Relaxed structures from a DFT study of CH3C adsorbed on Co(0001)

They can include metastable forms and reference structures, such as a clean host or a free molecule. Learned potentials proposed many of the starting structures, and made any amorphous part.

A slab (C2Co64H3, net moment 102.3 μB), relaxed in rev-vdW-DF2 with the first 32 atoms held:
69
Lattice="9.913 0 0 -4.9565 8.5849 0 0 0 22.5" pbc="T T F"
Co 0 1.431 6
Co 2.478 1.431 6
Co 4.957 1.431 6
Co 7.435 1.431 6
Co -1.239 3.577 6
Co 1.239 3.577 6
Co 3.717 3.577 6
Co 6.196 3.577 6
Co -2.478 5.723 6
Co 0 5.723 6
Co 2.478 5.723 6
Co 4.957 5.723 6
Co -3.717 7.87 6
Co -1.239 7.87 6
Co 1.239 7.87 6
Co 3.717 7.87 6
Co 1.239 0.715 8.001
Co 3.717 0.715 8.001
Co 6.196 0.715 8.001
Co 8.674 0.715 8.001
Co 0 2.862 8.001
Co 2.478 2.862 8.001
Co 4.957 2.862 8.001
Co 7.435 2.862 8.001
Co -1.239 5.008 8.001
Co 1.239 5.008 8.001
Co 3.717 5.008 8.001
Co 6.196 5.008 8.001
Co -2.478 7.154 8.001
Co 0 7.154 8.001
Co 2.478 7.154 8.001
Co 4.957 7.154 8.001
Co 0.013 1.426 10.036
Co 2.478 1.425 10.037
Co 4.962 1.428 10.037
Co 7.443 1.428 10.037
Co -1.231 3.581 10.037
Co 1.245 3.574 10.04
Co 3.722 3.58 10.037
Co 6.202 3.573 10.039
Co -2.475 5.721 10.044
Co 0.001 5.715 10.037
Co 2.489 5.714 10.036
Co 4.965 5.722 10.043
Co -3.711 7.863 10.043
Co -1.232 7.866 10.039
Co 1.246 7.864 10.037
Co 3.723 7.867 10.039
Co 1.244 0.694 11.98
Co 3.717 0.721 11.977
Co 6.2 0.713 11.976
Co 8.682 0.72 11.976
Co -0.019 2.842 12.032
Co 2.502 2.848 12.03
Co 4.952 2.859 11.977
Co 7.448 2.86 11.977
Co -1.251 5.015 11.982
Co 1.246 5.034 12.032
Co 3.739 5.015 11.98
Co 6.2 4.998 11.984
Co 0.008 7.144 11.977
Co 2.479 7.144 11.976
Co -2.467 7.155 11.985
Co 4.955 7.155 11.984
C 1.239 3.577 13.21
C 1.234 3.58 14.702
H 1.242 2.55 15.096
H 0.335 4.088 15.089
H 2.12 4.105 15.095

A slab (C2Co64H3, net moment 102.6 μB), relaxed in rev-vdW-DF2 with the first 32 atoms held:
69
Lattice="9.913 0 0 -4.9565 8.5849 0 0 0 22.5" pbc="T T F"
Co 0 1.431 6
Co 2.478 1.431 6
Co 4.957 1.431 6
Co 7.435 1.431 6
Co -1.239 3.577 6
Co 1.239 3.577 6
Co 3.717 3.577 6
Co 6.196 3.577 6
Co -2.478 5.723 6
Co 0 5.723 6
Co 2.478 5.723 6
Co 4.957 5.723 6
Co -3.717 7.87 6
Co -1.239 7.87 6
Co 1.239 7.87 6
Co 3.717 7.87 6
Co 1.239 0.715 8.001
Co 3.717 0.715 8.001
Co 6.196 0.715 8.001
Co 8.674 0.715 8.001
Co 0 2.862 8.001
Co 2.478 2.862 8.001
Co 4.957 2.862 8.001
Co 7.435 2.862 8.001
Co -1.239 5.008 8.001
Co 1.239 5.008 8.001
Co 3.717 5.008 8.001
Co 6.196 5.008 8.001
Co -2.478 7.154 8.001
Co 0 7.154 8.001
Co 2.478 7.154 8.001
Co 4.957 7.154 8.001
Co 0.007 1.422 10.021
Co 2.485 1.425 10.032
Co 4.963 1.427 10.039
Co 7.441 1.425 10.032
Co 3.726 3.574 10.032
Co 6.2 3.574 10.031
Co -2.476 5.722 10.022
Co 2.489 5.721 10.021
Co 4.963 5.721 10.045
Co -3.712 7.865 10.045
Co -1.234 7.867 10.031
Co 1.247 7.867 10.032
Co 3.724 7.866 10.043
Co -1.233 3.575 10.052
Co 1.244 3.574 10.053
Co 0.005 5.718 10.052
Co 1.239 0.725 11.976
Co 3.719 0.712 11.974
Co 6.201 0.712 11.975
Co 8.682 0.725 11.974
Co 2.494 2.853 11.977
Co 4.96 2.862 11.974
Co 7.426 2.852 11.976
Co 3.709 5.003 11.976
Co 6.213 5.003 11.976
Co -2.465 7.141 11.976
Co 2.474 7.141 11.974
Co 0.004 7.166 11.977
Co 4.961 7.151 11.987
Co 0.001 2.863 12.056
Co -1.228 5.001 12.059
Co 1.238 5.006 12.057
C 0.009 4.287 13.281
C 0.019 4.279 14.77
H 0.899 3.736 15.154
H -0.885 3.787 15.165
H 0.051 5.307 15.167

A slab (C2Co64H3, net moment 102.3 μB), relaxed in rev-vdW-DF2 with the first 32 atoms held:
69
Lattice="9.913 0 0 -4.9565 8.5849 0 0 0 22.5" pbc="T T F"
Co 0 1.431 6
Co 2.478 1.431 6
Co 4.957 1.431 6
Co 7.435 1.431 6
Co -1.239 3.577 6
Co 1.239 3.577 6
Co 3.717 3.577 6
Co 6.196 3.577 6
Co -2.478 5.723 6
Co 0 5.723 6
Co 2.478 5.723 6
Co 4.957 5.723 6
Co -3.717 7.87 6
Co -1.239 7.87 6
Co 1.239 7.87 6
Co 3.717 7.87 6
Co 1.239 0.715 8.001
Co 3.717 0.715 8.001
Co 6.196 0.715 8.001
Co 8.674 0.715 8.001
Co 0 2.862 8.001
Co 2.478 2.862 8.001
Co 4.957 2.862 8.001
Co 7.435 2.862 8.001
Co -1.239 5.008 8.001
Co 1.239 5.008 8.001
Co 3.717 5.008 8.001
Co 6.196 5.008 8.001
Co -2.478 7.154 8.001
Co 0 7.154 8.001
Co 2.478 7.154 8.001
Co 4.957 7.154 8.001
Co 0.006 1.424 10.043
Co 2.485 1.427 10.039
Co 4.963 1.425 10.037
Co 7.44 1.428 10.039
Co -1.226 3.572 10.036
Co 1.239 3.572 10.037
Co 3.723 3.574 10.037
Co 6.204 3.574 10.037
Co -2.47 5.727 10.037
Co 0.006 5.72 10.04
Co 2.483 5.726 10.037
Co 4.963 5.719 10.039
Co -3.714 7.867 10.044
Co -1.238 7.861 10.037
Co 1.25 7.861 10.036
Co 3.726 7.868 10.043
Co 1.25 0.716 11.985
Co 3.726 0.706 11.978
Co 6.196 0.706 11.975
Co 8.672 0.716 11.984
Co 0.004 2.84 11.98
Co 2.479 2.867 11.977
Co 4.961 2.859 11.976
Co 7.443 2.866 11.976
Co -1.258 4.987 12.032
Co 1.264 4.995 12.031
Co 3.713 5.005 11.977
Co 6.208 5.006 11.977
Co 4.961 7.144 11.984
Co -2.49 7.161 11.982
Co 0.006 7.181 12.032
Co 2.5 7.161 11.98
C 0 5.723 13.208
C -0.006 5.727 14.701
H 0.239 4.727 15.095
H -0.997 6.014 15.089
H 0.736 6.441 15.094
